Relaxed surfaces of MgAgAs (F-43m)

Miller indices refer to the conventional cell with roughly a = 6.2 Å. A slab's termination, or an adsorbate's site, needn't be the most stable one. Unless it was free, the lattice is the bulk crystal's, which may come from another functional.

A (111) slab (4 Ag, 4 As and 4 Mg atoms), relaxed in r2SCAN with the first 6 atoms held:
12
Lattice="4.4439 0 0 -2.2219 3.8485 0 0 0 27.0994" pbc="T T F"
Mg 2.222 1.283 10.828
As 0 0 11.735
Ag 0 2.566 12.643
Mg 0 0 14.457
As 0 2.566 15.364
Ag 2.222 1.283 16.271
Mg 0 2.566 7.589
As 2.222 1.283 7.926
Ag 0 0 9.125
Mg 0 2.566 18.077
As 2.222 1.283 19.013
Ag 0 0 19.415

A (110) slab (14 Ag, 14 As and 14 Mg atoms), relaxed in r2SCAN with the first 24 atoms held:
42
Lattice="4.4439 0 0 0 12.5691 0 0 0 29.9535" pbc="T T F"
Ag 0 0 11.644
As 2.222 1.571 11.644
Mg 0 3.142 11.644
Ag 0 6.285 11.644
As 2.222 7.856 11.644
Mg 0 9.427 11.644
Mg 2.222 0 13.866
Ag 2.222 3.142 13.866
As 0 4.713 13.866
Mg 2.222 6.285 13.866
Ag 2.222 9.427 13.866
As 0 10.998 13.866
Ag 0 0 16.088
As 2.222 1.571 16.088
Mg 0 3.142 16.088
Ag 0 6.285 16.088
As 2.222 7.856 16.088
Mg 0 9.427 16.088
Mg 2.222 0 18.31
Ag 2.222 3.142 18.31
As 0 4.713 18.31
Mg 2.222 6.285 18.31
Ag 2.222 9.427 18.31
As 0 10.998 18.31
As 2.222 1.58 7.022
Ag 0 0.13 7.479
Mg 0 2.907 7.468
As 0 4.764 9.331
Mg 2.222 0.037 9.358
Ag 2.222 2.961 9.356
As 0 10.959 9.397
Mg 2.222 6.03 9.729
Ag 2.222 9.696 9.742
Ag 0 0.265 20.215
Mg 0 9.178 20.226
As 2.222 1.53 20.56
Mg 0 3.175 20.597
Ag 0 6.104 20.598
As 2.222 7.905 20.615
Ag 2.222 3.27 22.476
Mg 2.222 6.047 22.481
As 0 4.722 22.93

A (331) slab (10 Ag, 10 As and 10 Mg atoms), relaxed in r2SCAN with the first 12 atoms held:
30
Lattice="4.4439 0 0 2.2219 9.6851 0 0 0 28.0969" pbc="T T F"
Mg 4.444 4.078 11.525
As 2.222 2.549 11.886
Ag 4.444 1.019 12.246
Mg 2.222 7.646 12.967
As 4.444 6.117 13.328
Ag 2.222 4.588 13.688
Mg 2.222 1.529 14.409
As 0 0 14.769
Ag 4.444 8.156 15.13
Mg 4.444 5.097 15.851
As 2.222 3.568 16.211
Ag 4.444 2.039 16.572
As 2.222 1.525 7.361
Mg 4.444 2.935 7.515
Ag 4.444 0.19 8.063
As 4.444 5.139 8.923
Mg 2.222 6.461 9.012
Ag 2.222 3.406 9.354
Mg 2.222 0.57 9.972
As 2.222 8.684 10.387
Ag 4.444 7.201 10.907
Mg 2.222 8.677 17.302
As 4.444 7.143 17.635
Ag 2.222 5.537 18.11
Mg 2.222 2.645 18.798
Ag 4.444 9.39 19.045
As 4.444 1.021 19.123
Mg 4.444 5.889 19.976
Ag 4.444 3.167 20.585
As 2.222 4.675 20.693
